Relaxed surfaces of MgZr2N3 (Pnma)

Miller indices refer to the conventional cell with roughly a = 6.4 Å, b = 4.6 Å, c = 9.6 Å. A slab's termination, or an adsorbate's site, needn't be the most stable one. Unless it was free, the lattice is the bulk crystal's, which may come from another functional.

A (010) slab (8 Mg, 24 N and 16 Zr atoms), relaxed in r2SCAN:
48
Lattice="6.4007 0 0 0 9.5864 0 0 0 21.788" pbc="T T F"
N 0.84 0.842 7.477
N 3.987 0.817 7.5
N 0.786 3.976 7.5
N 4.041 3.951 7.477
N 0.787 7.193 7.529
N 3.988 7.187 7.529
Zr 2.407 2.418 7.611
Zr 5.607 2.375 7.611
Mg 2.411 5.585 7.572
Zr 5.584 5.632 7.586
Zr 2.383 8.748 7.586
Mg 5.611 8.794 7.572
N 2.416 2.405 9.706
N 5.617 2.388 9.706
N 5.581 5.572 9.696
N 2.381 8.808 9.696
Mg 0.762 0.762 9.767
Zr 4.031 0.763 9.797
Zr 0.83 4.03 9.797
Mg 3.963 4.031 9.767
N 2.383 5.604 9.801
Zr 0.786 7.215 9.793
Zr 3.987 7.165 9.793
N 5.584 8.776 9.801
N 0.817 0.811 11.987
Zr 2.414 2.422 11.995
Zr 5.614 2.372 11.995
N 4.017 3.983 11.987
Mg 2.438 5.555 12.021
Zr 5.57 5.556 11.991
Zr 2.37 8.823 11.991
Mg 5.638 8.824 12.021
N 4.02 0.779 12.092
N 0.82 4.015 12.092
N 0.784 7.198 12.082
N 3.984 7.182 12.082
Mg 0.79 0.792 14.216
Zr 4.017 0.838 14.202
Zr 0.817 3.955 14.202
Mg 3.99 4.001 14.216
Zr 0.794 7.211 14.177
Zr 3.994 7.169 14.177
N 2.413 2.399 14.26
N 5.614 2.394 14.26
N 2.36 5.635 14.311
N 5.615 5.61 14.288
N 5.561 8.745 14.311
N 2.414 8.77 14.288

A (010) slab with H added as an adsorbate (1 H, 8 Mg, 24 N and 16 Zr atoms), relaxed in r2SCAN with the first 24 atoms held:
49
Lattice="6.4007 0 0 0 9.5864 0 0 0 21.788" pbc="T T F"
N 0.84 0.842 6.227
N 4.041 3.951 6.227
N 3.987 0.817 6.25
N 0.786 3.976 6.25
Mg 2.411 5.585 6.322
Zr 5.584 5.632 6.336
N 0.787 7.193 6.279
N 3.988 7.187 6.279
Zr 2.383 8.748 6.336
Mg 5.611 8.794 6.322
Zr 2.407 2.418 6.361
Zr 5.607 2.375 6.361
N 5.581 5.572 8.446
N 2.381 8.808 8.446
Mg 0.762 0.762 8.517
Zr 4.031 0.763 8.547
N 2.416 2.405 8.456
N 5.617 2.388 8.456
Zr 0.83 4.03 8.547
Mg 3.963 4.031 8.517
Zr 0.786 7.215 8.543
Zr 3.987 7.165 8.543
N 2.383 5.604 8.551
N 5.584 8.776 8.551
N 0.819 0.815 10.738
N 4.018 3.978 10.738
Zr 5.565 5.553 10.736
Zr 2.383 8.852 10.746
N 3.999 0.808 10.811
Zr 5.589 2.346 10.771
Zr 2.421 2.416 10.782
N 0.811 4.001 10.846
Mg 2.433 5.564 10.778
N 0.781 7.196 10.828
N 3.977 7.186 10.828
Mg 5.618 8.841 10.793
Zr 0.792 7.232 12.92
Zr 3.996 7.182 12.933
Mg 0.788 0.796 13.004
N 2.401 2.416 12.978
N 5.62 2.409 12.991
Zr 0.809 3.973 12.963
Mg 3.986 4.013 12.991
N 5.609 5.618 13.03
N 5.554 8.743 13.027
N 2.408 8.763 13.014
N 2.349 5.639 13.052
Zr 4.017 0.854 13.216
H 3.99 0.853 15.139

A (010) slab with H added as an adsorbate (1 H, 8 Mg, 24 N and 16 Zr atoms), relaxed in r2SCAN with the first 24 atoms held:
49
Lattice="6.4007 0 0 0 9.5864 0 0 0 21.788" pbc="T T F"
N 0.84 0.842 6.227
N 4.041 3.951 6.227
N 3.987 0.817 6.25
N 0.786 3.976 6.25
Mg 2.411 5.585 6.322
Zr 5.584 5.632 6.336
N 0.787 7.193 6.279
N 3.988 7.187 6.279
Zr 2.383 8.748 6.336
Mg 5.611 8.794 6.322
Zr 2.407 2.418 6.361
Zr 5.607 2.375 6.361
N 5.581 5.572 8.446
N 2.381 8.808 8.446
Mg 0.762 0.762 8.517
Zr 4.031 0.763 8.547
N 2.416 2.405 8.456
N 5.617 2.388 8.456
Zr 0.83 4.03 8.547
Mg 3.963 4.031 8.517
Zr 0.786 7.215 8.543
Zr 3.987 7.165 8.543
N 2.383 5.604 8.551
N 5.584 8.776 8.551
N 0.799 0.821 10.747
Zr 2.413 2.414 10.734
Zr 5.622 2.385 10.713
N 4.031 3.971 10.745
Mg 2.452 5.561 10.737
Zr 5.584 5.572 10.735
Zr 2.361 8.799 10.721
N 4.016 0.767 10.829
N 0.844 4.038 10.83
N 0.776 7.203 10.821
N 3.981 7.175 10.821
Mg 5.632 8.832 10.754
Mg 0.797 0.767 12.933
Zr 3.926 0.752 12.921
Mg 3.981 4.026 12.927
Zr 0.911 4.053 12.921
Zr 0.777 7.237 12.911
Zr 4.005 7.153 12.91
N 2.411 2.403 13.015
N 2.38 5.621 13.038
N 2.402 8.783 13.049
N 5.602 2.382 13.132
N 5.62 5.596 13.051
N 5.56 8.756 13.051
H 5.644 2.464 14.157

A (010) slab with Cl added as an adsorbate (1 Cl, 8 Mg, 24 N and 16 Zr atoms), relaxed in r2SCAN with the first 24 atoms held:
49
Lattice="6.4007 0 0 0 9.5864 0 0 0 21.788" pbc="T T F"
N 0.84 0.842 6.227
N 4.041 3.951 6.227
N 3.987 0.817 6.25
N 0.786 3.976 6.25
Mg 2.411 5.585 6.322
Zr 5.584 5.632 6.336
N 0.787 7.193 6.279
N 3.988 7.187 6.279
Zr 2.383 8.748 6.336
Mg 5.611 8.794 6.322
Zr 2.407 2.418 6.361
Zr 5.607 2.375 6.361
N 5.581 5.572 8.446
N 2.381 8.808 8.446
Mg 0.762 0.762 8.517
Zr 4.031 0.763 8.547
N 2.416 2.405 8.456
N 5.617 2.388 8.456
Zr 0.83 4.03 8.547
Mg 3.963 4.031 8.517
Zr 0.786 7.215 8.543
Zr 3.987 7.165 8.543
N 2.383 5.604 8.551
N 5.584 8.776 8.551
N 0.82 0.815 10.734
N 4.018 3.979 10.735
Zr 5.565 5.553 10.734
Zr 2.379 8.848 10.745
N 4.001 0.805 10.844
Zr 5.593 2.348 10.77
Zr 2.419 2.418 10.779
N 0.811 3.999 10.845
Mg 2.433 5.565 10.779
N 0.783 7.194 10.825
N 3.976 7.183 10.826
Mg 5.62 8.837 10.793
Zr 0.791 7.23 12.92
Zr 3.997 7.184 12.931
Mg 0.785 0.792 13.001
N 2.4 2.415 12.967
N 5.62 2.409 12.976
Zr 0.811 3.973 12.964
Mg 3.984 4.017 12.989
N 2.348 5.636 13.047
N 5.61 5.615 13.026
N 5.558 8.737 13.009
N 2.407 8.76 12.998
Zr 4.016 0.859 13.202
Cl 4.002 0.828 15.651

A (010) slab with Cl added as an adsorbate (1 Cl, 8 Mg, 24 N and 16 Zr atoms), relaxed in r2SCAN with the first 24 atoms held:
49
Lattice="6.4007 0 0 0 9.5864 0 0 0 21.788" pbc="T T F"
N 0.84 0.842 6.227
N 4.041 3.951 6.227
N 3.987 0.817 6.25
N 0.786 3.976 6.25
Mg 2.411 5.585 6.322
Zr 5.584 5.632 6.336
N 0.787 7.193 6.279
N 3.988 7.187 6.279
Zr 2.383 8.748 6.336
Mg 5.611 8.794 6.322
Zr 2.407 2.418 6.361
Zr 5.607 2.375 6.361
N 5.581 5.572 8.446
N 2.381 8.808 8.446
Mg 0.762 0.762 8.517
Zr 4.031 0.763 8.547
N 2.416 2.405 8.456
N 5.617 2.388 8.456
Zr 0.83 4.03 8.547
Mg 3.963 4.031 8.517
Zr 0.786 7.215 8.543
Zr 3.987 7.165 8.543
N 2.383 5.604 8.551
N 5.584 8.776 8.551
N 0.82 0.819 10.731
Zr 5.604 2.374 10.749
N 4.025 3.974 10.725
N 4.002 0.794 10.838
Zr 2.409 2.431 10.754
N 0.811 4.005 10.841
Mg 2.418 5.585 10.793
Zr 5.597 5.588 10.756
N 0.775 7.198 10.819
N 3.978 7.185 10.829
Zr 2.337 8.801 10.758
Mg 5.646 8.797 10.798
Zr 3.988 7.157 12.938
Mg 0.785 0.804 12.982
Zr 4.028 0.819 12.954
N 2.41 2.402 12.985
N 5.613 2.4 12.99
Zr 0.824 3.974 12.966
Mg 3.988 4.004 12.964
N 2.358 5.625 13.011
N 5.606 5.61 12.996
N 2.417 8.769 12.996
N 5.528 8.762 13.013
Zr 0.791 7.223 13.194
Cl 0.756 7.219 15.657
